Relaxed point defects in LaYLi6As4 (P-3m1)

Each is one defect in a periodic cell, named by the atoms that it adds and removes. Nearby atoms may have rearranged, and its site needn't be the most stable one. Unless it was free, the lattice is the bulk crystal's, which may come from another functional.

One interstitial Li atom (As28La7Li43Y7, charge +1), loosely relaxed in r2SCAN:
85
Lattice="-8.5694 -7.4213 0 -10.7117 3.7106 0 0 0 -13.8507" pbc="T T T"
La -10.741 -3.712 -13.845
La -8.589 -0.014 -13.843
La -4.278 -0.005 -13.844
La -10.715 3.701 -13.846
As -15.01 -1.246 -12.14
As -12.868 -4.96 -11.971
As -8.579 -4.951 -11.967
As -6.438 -1.255 -11.975
As -10.729 -1.238 -11.973
As -2.148 -1.249 -11.969
As -8.568 2.47 -11.975
Li -10.721 -6.19 -11.273
Li -17.131 -2.471 -11.295
Li -12.878 -2.468 -11.298
Li -8.595 -2.463 -11.292
Li -4.295 -2.496 -11.296
Li -10.697 1.243 -11.295
Li -6.44 1.213 -11.293
Li -10.712 -3.722 -10.361
Li -4.298 0.013 -10.356
Li -0.018 -0.008 -10.356
Li -14.992 -3.801 -10.31
Li -6.519 -3.686 -10.312
Li -8.578 -0.003 -10.308
Li -12.781 0.057 -10.322
Li -14.995 -1.237 -9.764
Li -8.579 -4.964 -9.287
Li -12.848 -4.947 -9.287
Li -6.419 -1.262 -9.297
Li -10.736 -1.244 -9.297
Li -2.159 -1.233 -9.287
Li -8.565 2.487 -9.294
As -10.714 -6.186 -8.591
As -4.282 -2.555 -8.581
As -8.604 -2.464 -8.611
As -17.072 -2.428 -8.587
As -12.928 -2.434 -8.585
As -6.417 1.201 -8.611
As -10.689 1.261 -8.607
Li -15.003 -1.245 -7.628
Y -8.557 -7.4 -6.92
Y -14.998 -3.923 -6.863
Y -10.752 -3.704 -6.914
Y -6.621 -3.618 -6.857
Y -8.578 -0.013 -6.908
Y -4.278 -0.029 -6.912
Y -12.673 0.089 -6.866
As -12.86 -4.99 -5.223
As -8.61 -4.951 -5.227
As -15.009 -1.254 -5.215
As -10.708 -1.24 -5.223
As -6.451 -1.243 -5.223
As -2.13 -1.232 -5.226
As -8.578 2.448 -5.222
Li -17.147 -2.476 -4.566
Li -12.866 -2.48 -4.563
Li -4.287 -2.49 -4.57
Li -10.719 -6.193 -4.521
Li -8.596 -2.476 -4.484
Li -10.703 1.242 -4.485
Li -6.43 1.207 -4.484
Li -8.562 -7.41 -3.485
Li -15.003 -3.692 -3.507
Li -10.736 -3.722 -3.483
Li -6.406 -3.732 -3.505
Li -12.878 -0.022 -3.509
Li -8.573 -0.011 -3.482
Li -4.274 -0.032 -3.485
Li -12.864 -4.968 -2.555
Li -8.578 -4.946 -2.556
Li -6.433 -1.253 -2.556
Li -14.998 -1.246 -2.556
Li -10.719 -1.241 -2.556
Li -2.131 -1.246 -2.556
Li -8.565 2.464 -2.555
As -17.147 -2.48 -1.869
As -12.852 -2.483 -1.871
As -4.282 -2.472 -1.868
As -10.713 -6.189 -1.845
As -8.582 -2.473 -1.846
As -10.702 1.24 -1.848
As -6.429 1.219 -1.847
La -14.98 -3.721 -0.02
La -6.451 -3.699 -0.025
La -12.834 -0.004 -0.018

One interstitial La atom (As28La8Li42Y7, charge +3), loosely relaxed in r2SCAN:
85
Lattice="-8.5694 -7.4213 0 -10.7117 3.7106 0 0 0 -13.8507" pbc="T T T"
La -17.146 -2.484 -13.037
As -12.811 -4.977 -11.985
As -2.193 -1.28 -11.976
As -10.721 -1.24 -12.048
As -6.449 -1.191 -11.987
As -8.615 -4.924 -11.878
As -14.955 -1.237 -11.903
As -8.581 2.418 -11.854
Li -10.744 -6.221 -11.256
Li -12.776 -2.5 -11.267
Li -8.599 -2.398 -11.268
Li -4.308 -2.444 -11.254
Li -10.775 1.171 -11.266
Li -6.39 1.224 -11.253
Li -17.132 -2.498 -10.526
Li -14.82 -3.793 -10.307
Li -10.656 -3.751 -10.265
Li -6.468 -3.542 -10.296
Li -0.151 -0.124 -10.312
Li -12.913 -0.032 -10.281
Li -4.279 -0.004 -10.271
Li -8.574 0.062 -10.264
Li -12.803 -4.97 -9.252
Li -10.712 -1.24 -9.32
Li -6.435 -1.196 -9.257
Li -15.028 -1.261 -9.155
Li -2.176 -1.277 -9.248
Li -8.536 -4.979 -9.144
Li -8.563 2.504 -9.138
As -10.696 -6.209 -8.624
As -12.842 -2.481 -8.631
As -8.564 -2.467 -8.635
As -4.301 -2.479 -8.625
As -10.717 1.234 -8.628
As -6.405 1.254 -8.617
As -17.13 -2.471 -8.269
Y -14.946 -3.737 -6.901
Y -10.699 -3.711 -6.937
Y -6.43 -3.665 -6.895
Y -12.851 -0.023 -6.94
Y -8.578 -0.006 -6.936
Y -4.285 -0.01 -6.936
Y -0.04 -0.035 -6.902
As -12.842 -4.972 -5.269
As -10.717 -1.254 -5.276
As -2.163 -1.26 -5.271
As -6.43 -1.232 -5.26
As -8.594 -4.941 -5.227
As -14.974 -1.241 -5.219
As -8.578 2.435 -5.23
Li -17.141 -2.481 -4.691
Li -10.716 -6.196 -4.606
Li -12.839 -2.494 -4.604
Li -8.569 -2.464 -4.601
Li -4.283 -2.478 -4.598
Li -10.728 1.216 -4.615
Li -6.423 1.228 -4.605
Li -19.262 -3.713 -3.646
Li -15.021 -3.71 -3.645
Li -10.685 -3.717 -3.629
Li -6.417 -3.739 -3.636
Li -12.853 -0.038 -3.634
Li -8.577 0.008 -3.627
Li -4.285 -0.006 -3.613
Li -12.827 -4.965 -2.697
Li -2.169 -1.264 -2.703
Li -10.702 -1.248 -2.653
Li -6.426 -1.215 -2.69
Li -8.579 -4.942 -2.584
Li -14.965 -1.238 -2.582
Li -8.572 2.442 -2.593
As -17.127 -2.49 -2.004
As -10.745 -6.19 -1.922
As -12.786 -2.492 -1.912
As -4.269 -2.451 -1.909
As -8.575 -2.424 -1.911
As -10.75 1.189 -1.928
As -6.411 1.21 -1.915
La -14.652 -3.899 -0.172
La -6.42 -3.329 -0.168
La -0.334 -0.202 -0.178
La -10.646 -3.703 -0.025
La -12.874 -0.06 -0.02
La -8.603 0.043 -0.032
La -4.29 -0.002 -0.029

One interstitial La atom (As28La8Li42Y7, charge +2, atomic moments summing to 0.4 μB), loosely relaxed in r2SCAN:
85
Lattice="-8.5694 -7.4213 0 -10.7117 3.7106 0 0 0 -13.8507" pbc="T T T"
La -17.14 -2.491 -13.064
As -12.796 -4.966 -11.973
As -2.189 -1.28 -11.979
As -10.715 -1.235 -12.037
As -6.431 -1.189 -11.989
As -8.612 -4.925 -11.891
As -14.938 -1.238 -11.832
As -8.576 2.407 -11.846
Li -10.742 -6.221 -11.262
Li -12.765 -2.5 -11.265
Li -8.591 -2.395 -11.284
Li -4.303 -2.441 -11.257
Li -10.777 1.171 -11.268
Li -6.381 1.223 -11.266
Li -17.121 -2.5 -10.552
Li -0.132 -0.114 -10.362
Li -14.823 -3.78 -10.342
Li -10.65 -3.755 -10.287
Li -6.454 -3.559 -10.337
Li -12.919 -0.031 -10.284
Li -4.276 -0.007 -10.288
Li -8.575 0.064 -10.282
Li -12.804 -4.967 -9.262
Li -2.168 -1.272 -9.26
Li -10.711 -1.241 -9.324
Li -6.433 -1.2 -9.271
Li -8.533 -4.981 -9.158
Li -15.026 -1.261 -9.152
Li -8.562 2.504 -9.15
As -10.693 -6.208 -8.623
As -12.842 -2.484 -8.617
As -8.56 -2.469 -8.637
As -4.3 -2.472 -8.618
As -10.717 1.233 -8.623
As -6.404 1.252 -8.616
As -17.134 -2.472 -8.286
Y -14.947 -3.738 -6.901
Y -10.699 -3.71 -6.94
Y -6.428 -3.663 -6.898
Y -12.854 -0.022 -6.937
Y -8.579 -0.005 -6.938
Y -4.285 -0.009 -6.94
Y -10.752 3.673 -6.901
As -12.843 -4.969 -5.27
As -10.715 -1.252 -5.279
As -2.161 -1.257 -5.268
As -6.429 -1.235 -5.263
As -8.6 -4.938 -5.238
As -14.971 -1.238 -5.223
As -8.58 2.428 -5.238
Li -17.144 -2.481 -4.701
Li -10.716 -6.196 -4.594
Li -12.84 -2.492 -4.601
Li -8.572 -2.463 -4.595
Li -4.285 -2.478 -4.59
Li -10.729 1.216 -4.596
Li -6.425 1.227 -4.598
Li -19.25 -3.702 -3.615
Li -15.032 -3.708 -3.624
Li -10.687 -3.717 -3.613
Li -6.429 -3.748 -3.617
Li -12.863 -0.04 -3.606
Li -8.573 0.007 -3.602
Li -4.283 -0.004 -3.589
Li -12.836 -4.962 -2.691
Li -2.158 -1.259 -2.69
Li -6.424 -1.222 -2.685
Li -8.594 -4.938 -2.585
Li -14.991 -1.247 -2.556
Li -10.705 -1.248 -2.642
Li -8.583 2.439 -2.583
As -17.176 -2.5 -2.038
As -10.758 -6.183 -1.923
As -12.796 -2.493 -1.922
As -8.582 -2.427 -1.924
As -4.263 -2.447 -1.913
As -10.758 1.179 -1.918
As -6.42 1.203 -1.929
La -14.66 -3.896 -0.168
La -6.422 -3.352 -0.159
La -0.317 -0.192 -0.156
La -10.635 -3.709 -0.017
La -12.887 -0.066 -0.018
La -4.296 0.017 -0.021
La -8.597 0.059 -0.018

One interstitial Y atom (As28La7Li42Y8, charge +3), loosely relaxed in r2SCAN:
85
Lattice="-8.5694 -7.4213 0 -10.7117 3.7106 0 0 0 -13.8507" pbc="T T T"
La -8.573 -7.412 -13.834
La -10.738 -3.715 -13.838
La -8.572 -0.008 -13.84
La -4.283 -0.021 -13.836
As -15.018 -1.253 -12.317
As -12.866 -4.959 -11.96
As -8.581 -4.949 -11.958
As -6.449 -1.266 -11.975
As -10.736 -1.223 -11.969
As -2.143 -1.247 -11.96
As -8.554 2.474 -11.971
Li -17.114 -2.463 -11.389
Li -12.888 -2.455 -11.407
Li -4.299 -2.506 -11.408
Li -10.719 -6.19 -11.262
Li -8.621 -2.462 -11.326
Li -6.431 1.191 -11.325
Li -10.674 1.269 -11.338
Li -19.246 -3.697 -10.377
Li -10.764 -3.689 -10.396
Li -8.585 -0.01 -10.372
Li -4.299 -0.044 -10.39
Li -14.973 -3.858 -10.349
Li -6.594 -3.673 -10.342
Li -12.685 0.136 -10.345
Li -14.936 -1.182 -10.083
Li -12.834 -5.014 -9.327
Li -8.652 -4.943 -9.324
Li -6.46 -1.263 -9.348
Li -10.71 -1.217 -9.342
Li -2.11 -1.181 -9.324
Li -8.549 2.442 -9.344
As -12.854 -2.487 -8.653
As -4.279 -2.481 -8.654
As -10.718 -6.188 -8.565
As -17.17 -2.479 -8.635
As -8.651 -2.446 -8.635
As -6.41 1.145 -8.639
As -10.653 1.281 -8.641
Y -15.007 -1.261 -7.66
Y -8.594 -7.387 -6.899
Y -10.767 -3.747 -6.896
Y -8.577 -0.02 -6.893
Y -4.255 -0.031 -6.899
Y -15.008 -4.203 -6.797
Y -6.859 -3.486 -6.787
Y -12.444 0.237 -6.793
As -12.851 -5.023 -5.197
As -8.649 -4.945 -5.205
As -10.688 -1.242 -5.205
As -6.466 -1.22 -5.201
As -2.112 -1.203 -5.198
As -8.597 2.424 -5.206
As -15.009 -1.232 -5.038
Li -17.17 -2.488 -4.582
Li -12.848 -2.494 -4.566
Li -4.293 -2.452 -4.557
Li -10.723 -6.192 -4.461
Li -8.619 -2.468 -4.399
Li -10.688 1.25 -4.396
Li -6.435 1.186 -4.398
Li -8.558 -7.395 -3.424
Li -15.009 -3.67 -3.449
Li -10.751 -3.726 -3.419
Li -6.387 -3.743 -3.446
Li -12.903 -0.027 -3.449
Li -8.574 -0.015 -3.438
Li -4.268 -0.029 -3.416
Li -12.868 -4.974 -2.53
Li -8.587 -4.938 -2.534
Li -6.437 -1.255 -2.536
Li -10.724 -1.234 -2.538
Li -2.124 -1.239 -2.526
Li -8.564 2.461 -2.539
Li -15 -1.244 -2.446
As -17.163 -2.485 -1.885
As -12.842 -2.493 -1.876
As -4.282 -2.455 -1.874
As -10.714 -6.185 -1.833
As -8.598 -2.464 -1.841
As -10.694 1.248 -1.836
As -6.429 1.205 -1.842
La -14.992 -3.762 -0.044
La -6.473 -3.687 -0.041
La -12.831 0.02 -0.038

As in place of one Li atom (As29La7Li41Y7, charge +2), relaxed in r2SCAN:
84
Lattice="-8.5694 -7.4213 0 -10.7117 3.7106 0 0 0 -13.8507" pbc="T T T"
As -8.58 -4.969 -11.968
As -12.884 -4.942 -11.996
As -10.698 -1.279 -11.992
As -14.979 -1.224 -11.989
As -6.424 -1.235 -11.984
As -2.103 -1.224 -11.96
As -8.618 2.488 -11.953
Li -10.762 -6.152 -11.279
Li -12.849 -2.48 -11.286
Li -8.557 -2.467 -11.251
Li -17.101 -2.429 -11.266
Li -10.715 1.139 -11.306
Li -4.285 -2.466 -11.243
Li -6.436 1.237 -11.241
As -10.719 3.634 -10.434
Li -14.958 -3.688 -10.302
Li -10.712 -3.69 -10.326
Li -6.419 -3.67 -10.29
Li -12.877 -0.052 -10.298
Li -8.559 -0.025 -10.29
Li -4.326 0.007 -10.288
Li -8.568 -4.964 -9.282
Li -12.857 -4.937 -9.303
Li -10.711 -1.259 -9.314
Li -14.993 -1.236 -9.296
Li -6.429 -1.236 -9.284
Li -2.175 -1.258 -9.248
Li -8.536 2.466 -9.241
As -10.727 -6.183 -8.598
As -17.113 -2.467 -8.59
As -12.852 -2.468 -8.611
As -8.566 -2.466 -8.61
As -4.298 -2.478 -8.603
As -10.705 1.224 -8.629
As -6.412 1.231 -8.6
Y -8.571 -7.419 -6.91
Y -14.972 -3.736 -6.91
Y -10.7 -3.674 -6.919
Y -6.443 -3.692 -6.91
Y -12.895 -0.02 -6.907
Y -8.535 -0.01 -6.9
Y -4.298 -0.023 -6.903
As -12.849 -4.963 -5.25
As -15.015 -1.248 -5.25
As -10.721 -1.231 -5.258
As -8.58 -4.953 -5.245
As -2.145 -1.251 -5.25
As -6.431 -1.246 -5.225
As -8.574 2.463 -5.248
Li -10.71 -6.194 -4.574
Li -17.146 -2.478 -4.568
Li -12.855 -2.478 -4.565
Li -10.711 1.235 -4.561
Li -8.58 -2.475 -4.544
Li -4.284 -2.479 -4.544
Li -6.425 1.238 -4.547
Li -10.71 3.706 -3.553
Li -15.007 -3.7 -3.527
Li -10.71 -3.744 -3.548
Li -6.44 -3.721 -3.542
Li -12.84 0.002 -3.528
Li -8.566 0.009 -3.528
Li -4.267 -0.002 -3.529
Li -8.568 -4.952 -2.584
Li -12.858 -4.949 -2.578
Li -14.996 -1.231 -2.578
Li -10.705 -1.246 -2.588
Li -6.42 -1.238 -2.563
Li -2.134 -1.243 -2.579
Li -8.568 2.473 -2.577
As -10.713 -6.185 -1.872
As -17.134 -2.468 -1.866
As -12.857 -2.472 -1.869
As -8.563 -2.48 -1.853
As -10.701 1.233 -1.865
As -4.264 -2.468 -1.84
As -6.429 1.25 -1.845
La -8.571 -7.417 -0.079
La -14.995 -3.684 -0.015
La -10.726 -3.72 -0.028
La -6.4 -3.701 -0.014
La -12.834 -0.021 -0.017
La -8.587 -0.044 -0.02
La -4.306 0.03 -0.014

As in place of one Li atom (As29La7Li41Y7, charge -2), loosely relaxed in r2SCAN:
84
Lattice="-8.5694 -7.4213 0 -10.7117 3.7106 0 0 0 -13.8507" pbc="T T T"
La -14.935 -3.739 -13.789
La -6.39 -3.705 -13.824
La -8.57 0.043 -13.819
As -12.803 -4.982 -11.961
As -10.706 -1.257 -11.981
As -6.44 -1.216 -11.953
As -2.143 -1.25 -11.999
As -8.589 2.506 -11.953
As -8.551 -4.946 -11.878
As -14.952 -1.253 -11.937
Li -10.696 -6.215 -11.276
Li -17.117 -2.461 -11.27
Li -12.822 -2.503 -11.285
Li -8.57 -2.455 -11.279
Li -4.294 -2.475 -11.272
Li -10.722 1.243 -11.3
Li -6.434 1.252 -11.267
Li -19.258 -3.698 -10.366
Li -10.678 -3.744 -10.379
Li -12.861 -0.023 -10.374
Li -4.282 0.009 -10.358
Li -14.996 -3.689 -10.301
Li -6.466 -3.717 -10.318
Li -8.589 0.007 -10.334
Li -12.856 -4.954 -9.304
Li -10.726 -1.253 -9.319
Li -2.153 -1.252 -9.326
Li -15.002 -1.232 -9.299
Li -6.438 -1.233 -9.307
Li -8.58 2.47 -9.302
Li -8.59 -4.964 -9.239
As -10.752 -6.213 -8.62
As -17.133 -2.484 -8.607
As -12.869 -2.474 -8.609
As -8.582 -2.457 -8.608
As -4.301 -2.48 -8.606
As -10.725 1.23 -8.634
As -6.441 1.24 -8.615
Y -15.017 -3.718 -6.922
Y -10.736 -3.715 -6.932
Y -6.464 -3.734 -6.943
Y -12.86 -0.006 -6.931
Y -8.603 0.008 -6.936
Y -4.317 -0.018 -6.944
Y -0.026 -0.007 -6.936
As -8.631 -4.978 -5.436
As -12.92 -4.97 -5.292
As -2.189 -1.262 -5.298
As -10.734 -1.193 -5.277
As -8.57 2.459 -5.278
As -15.013 -1.257 -5.216
As -6.46 -1.275 -5.242
Li -10.842 -6.237 -4.669
Li -8.611 -2.481 -4.585
Li -4.284 -2.458 -4.587
Li -6.46 1.199 -4.562
Li -17.173 -2.476 -4.537
Li -12.774 -2.537 -4.476
Li -10.741 1.353 -4.504
Li -6.31 -3.623 -3.594
Li -15.021 -3.775 -3.517
Li -12.904 0.013 -3.548
Li -8.638 -0.035 -3.533
Li -8.727 -6.855 -3.361
Li -4.351 0.002 -3.426
Li -10.189 -4.135 -3.339
Li -12.866 -4.914 -2.619
Li -10.831 -1.233 -2.617
Li -2.162 -1.249 -2.617
Li -8.639 2.37 -2.624
Li -14.964 -1.303 -2.533
Li -6.464 -1.228 -2.544
As -7.976 -4.721 -2.05
As -10.938 -6.279 -1.949
As -4.295 -2.523 -1.888
As -6.433 1.211 -1.888
As -10.774 1.268 -1.865
As -16.913 -2.775 -1.774
As -12.842 -2.497 -1.82
As -8.715 -2.189 -1.849
La -8.537 -7.333 -0.058
La -10.581 -3.768 -0.059
La -12.839 -0.01 -0.004
La -4.282 -0.004 -0.009

As in place of one Li atom (As29La7Li41Y7, charge +1, atomic moments summing to 0.5 μB), loosely relaxed in r2SCAN:
84
Lattice="-8.5694 -7.4213 0 -10.7117 3.7106 0 0 0 -13.8507" pbc="T T T"
As -12.888 -4.932 -11.998
As -8.587 -4.901 -11.993
As -10.706 -1.273 -11.98
As -14.977 -1.231 -11.99
As -6.407 -1.227 -11.978
As -2.124 -1.235 -11.998
As -8.613 2.461 -11.965
Li -10.786 -6.128 -11.263
Li -12.856 -2.482 -11.273
Li -4.288 -2.48 -11.237
Li -17.075 -2.398 -11.245
Li -8.557 -2.43 -11.245
Li -10.724 1.098 -11.23
Li -6.417 1.228 -11.224
As -10.701 3.644 -10.853
Li -14.979 -3.689 -10.252
Li -10.706 -3.69 -10.296
Li -6.436 -3.662 -10.253
Li -4.3 -0.013 -10.252
Li -12.875 -0.062 -10.237
Li -8.548 -0.013 -10.228
Li -8.568 -5.048 -9.308
Li -12.873 -4.94 -9.282
Li -10.7 -1.276 -9.272
Li -14.989 -1.222 -9.271
Li -6.419 -1.235 -9.264
Li -2.06 -1.213 -9.279
Li -8.644 2.506 -9.264
As -10.764 -6.158 -8.576
As -12.857 -2.472 -8.604
As -8.552 -2.497 -8.609
As -4.262 -2.457 -8.608
As -17.075 -2.441 -8.569
As -10.703 1.147 -8.553
As -6.445 1.242 -8.602
Y -14.993 -3.715 -6.909
Y -10.711 -3.709 -6.92
Y -6.423 -3.705 -6.916
Y -12.852 -0.019 -6.904
Y -8.566 -0.024 -6.901
Y -4.293 0 -6.913
Y -10.715 3.702 -6.95
As -8.576 -4.963 -5.252
As -2.142 -1.245 -5.25
As -12.866 -4.959 -5.231
As -10.72 -1.261 -5.222
As -15.003 -1.244 -5.222
As -6.425 -1.249 -5.221
As -8.584 2.464 -5.245
Li -10.713 -6.19 -4.581
Li -17.146 -2.479 -4.575
Li -12.859 -2.483 -4.555
Li -8.571 -2.487 -4.55
Li -4.276 -2.475 -4.551
Li -10.713 1.227 -4.568
Li -6.437 1.236 -4.548
Li -10.713 -3.736 -3.557
Li -10.713 3.706 -3.58
Li -15.007 -3.693 -3.535
Li -6.419 -3.72 -3.549
Li -12.844 -0.004 -3.532
Li -8.579 -0.009 -3.528
Li -4.266 0.001 -3.544
Li -12.868 -4.945 -2.577
Li -8.566 -4.95 -2.596
Li -10.712 -1.255 -2.577
Li -14.992 -1.224 -2.567
Li -6.417 -1.235 -2.566
Li -2.133 -1.241 -2.589
Li -8.572 2.473 -2.583
As -10.722 -6.175 -1.895
As -17.13 -2.459 -1.872
As -12.868 -2.475 -1.857
As -8.56 -2.48 -1.861
As -10.703 1.226 -1.875
As -4.262 -2.458 -1.842
As -6.44 1.249 -1.842
La -8.585 -7.405 -0.096
La -14.992 -3.687 -0.016
La -10.719 -3.715 -0.027
La -6.404 -3.69 -0.008
La -8.592 -0.052 -0.016
La -12.83 -0.021 -0.009
La -4.3 0.03 -0.013

As in place of one Li atom (As29La7Li41Y7, charge -1, atomic moments summing to 0.5 μB), loosely relaxed in r2SCAN:
84
Lattice="-8.5694 -7.4213 0 -10.7117 3.7106 0 0 0 -13.8507" pbc="T T T"
La -8.559 -7.353 -13.836
La -14.923 -3.732 -13.808
La -6.433 -3.736 -13.804
La -8.568 0.048 -13.825
La -4.298 -0.017 -13.846
As -12.822 -4.97 -11.972
As -14.976 -1.247 -11.965
As -10.707 -1.243 -11.989
As -6.435 -1.229 -11.968
As -2.145 -1.247 -11.994
As -8.575 2.491 -11.964
As -8.563 -4.946 -11.863
Li -10.71 -6.208 -11.261
Li -17.121 -2.469 -11.26
Li -12.832 -2.488 -11.28
Li -8.573 -2.454 -11.268
Li -4.296 -2.479 -11.277
Li -10.719 1.245 -11.283
Li -6.428 1.245 -11.267
Li -12.861 -0.01 -10.352
Li -8.554 -7.4 -10.32
Li -14.991 -3.699 -10.305
Li -10.681 -3.735 -10.338
Li -6.463 -3.721 -10.312
Li -8.584 0.005 -10.318
Li -4.287 0.001 -10.332
Li -12.851 -4.953 -9.302
Li -14.998 -1.235 -9.302
Li -10.722 -1.244 -9.312
Li -6.431 -1.236 -9.303
Li -2.147 -1.247 -9.313
Li -8.57 2.471 -9.297
Li -8.577 -4.956 -9.226
As -10.737 -6.204 -8.612
As -17.123 -2.486 -8.605
As -12.861 -2.471 -8.614
As -8.574 -2.45 -8.611
As -4.288 -2.476 -8.614
As -10.716 1.235 -8.625
As -6.428 1.24 -8.616
Y -14.992 -3.719 -6.929
Y -10.729 -3.71 -6.94
Y -6.439 -3.72 -6.949
Y -12.858 -0.004 -6.934
Y -8.588 0.01 -6.939
Y -4.304 -0.018 -6.938
Y -0.015 -0.013 -6.942
As -8.596 -4.963 -5.422
As -12.885 -4.967 -5.268
As -2.182 -1.258 -5.267
As -10.727 -1.209 -5.265
As -8.568 2.461 -5.264
As -15.001 -1.256 -5.23
As -6.451 -1.258 -5.25
Li -10.773 -6.215 -4.651
Li -17.144 -2.493 -4.596
Li -8.599 -2.463 -4.623
Li -4.313 -2.482 -4.555
Li -6.443 1.212 -4.563
Li -12.8 -2.513 -4.504
Li -10.731 1.312 -4.524
Li -6.467 -3.713 -3.587
Li -12.884 0.017 -3.562
Li -8.615 -0.022 -3.557
Li -15.001 -3.761 -3.534
Li -4.316 0.004 -3.498
Li -8.64 -7.129 -3.446
Li -10.422 -3.926 -3.442
Li -12.859 -4.919 -2.603
Li -14.962 -1.264 -2.565
Li -2.164 -1.258 -2.595
Li -10.801 -1.214 -2.606
Li -6.432 -1.225 -2.571
Li -8.602 2.389 -2.61
As -8.24 -4.841 -2.015
As -10.868 -6.254 -1.921
As -4.312 -2.512 -1.867
As -8.66 -2.234 -1.869
As -6.407 1.223 -1.877
As -10.748 1.275 -1.865
As -16.951 -2.691 -1.814
As -12.838 -2.484 -1.833
La -10.611 -3.748 -0.011
La -12.848 -0.005 -0.007

As in place of one La atom (As29La6Li42Y7, charge -2), loosely relaxed in r2SCAN:
84
Lattice="-8.5694 -7.4213 0 -10.7117 3.7106 0 0 0 -13.8507" pbc="T T T"
As -9.775 -6.725 -13.557
As -12.913 -4.896 -11.971
As -8.572 -4.911 -11.968
As -6.431 -1.265 -12.037
As -15.005 -1.235 -12.03
As -10.726 -1.235 -12.018
As -8.54 2.431 -12.036
As -2.198 -1.269 -11.921
Li -17.148 -2.506 -11.394
Li -10.703 1.246 -11.39
Li -10.808 -6.133 -11.258
Li -4.334 -2.503 -11.331
Li -12.876 -2.442 -11.31
Li -8.585 -2.429 -11.328
Li -6.427 1.218 -11.319
Li -10.714 3.684 -10.595
Li -15.017 -3.73 -10.431
Li -10.718 -3.654 -10.359
Li -6.411 -3.744 -10.361
Li -8.579 0.042 -10.4
Li -4.318 -0.06 -10.339
Li -12.829 0.006 -10.336
Li -6.442 -1.254 -9.352
Li -8.576 2.481 -9.368
Li -8.588 -4.992 -9.31
Li -12.861 -4.948 -9.325
Li -14.982 -1.249 -9.35
Li -10.695 -1.229 -9.333
Li -2.118 -1.214 -9.288
As -17.123 -2.472 -8.668
As -8.563 -2.484 -8.673
As -4.282 -2.472 -8.666
As -10.703 1.233 -8.657
As -6.416 1.22 -8.657
As -10.719 -6.176 -8.615
As -12.836 -2.462 -8.647
Y -14.981 -3.713 -6.968
Y -10.705 -3.705 -6.952
Y -6.424 -3.727 -6.959
Y -8.554 0.002 -6.97
Y -4.28 -0.012 -6.954
Y -10.697 3.697 -6.958
Y -12.849 -0.012 -6.949
As -8.516 2.439 -5.357
As -12.83 -4.952 -5.297
As -8.556 -4.915 -5.342
As -15.012 -1.266 -5.292
As -6.425 -1.253 -5.293
As -2.174 -1.281 -5.322
As -10.7 -1.221 -5.289
Li -10.584 -6.261 -4.621
Li -12.838 -2.458 -4.558
Li -8.565 -2.466 -4.593
Li -4.3 -2.511 -4.569
Li -6.392 1.233 -4.578
Li -17.266 -2.566 -4.547
Li -10.678 1.378 -4.538
Li -15.077 -3.634 -3.551
Li -10.646 -3.796 -3.541
Li -6.51 -3.827 -3.532
Li -4.187 -0.052 -3.516
Li -8.579 0.024 -3.529
Li -12.756 0.123 -3.506
Li -8.699 2.549 -2.727
Li -8.547 -5.282 -2.602
Li -12.969 -4.888 -2.642
Li -10.672 -1.311 -2.606
Li -6.401 -1.267 -2.618
Li -14.926 -1.179 -2.616
Li -1.826 -1.072 -2.603
As -10.873 -6.077 -2.056
As -8.538 -2.571 -1.912
As -16.993 -2.455 -1.917
As -12.838 -2.453 -1.889
As -4.207 -2.413 -1.898
As -10.641 1.115 -1.9
As -6.461 1.235 -1.919
Li -9.869 3.216 -0.357
La -6.427 -3.746 -0.074
La -12.818 0.046 -0.06
La -8.551 -0.027 -0.059
La -15.003 -3.705 -0.048
La -10.757 -3.748 -0.016
La -4.259 0.052 -0.001
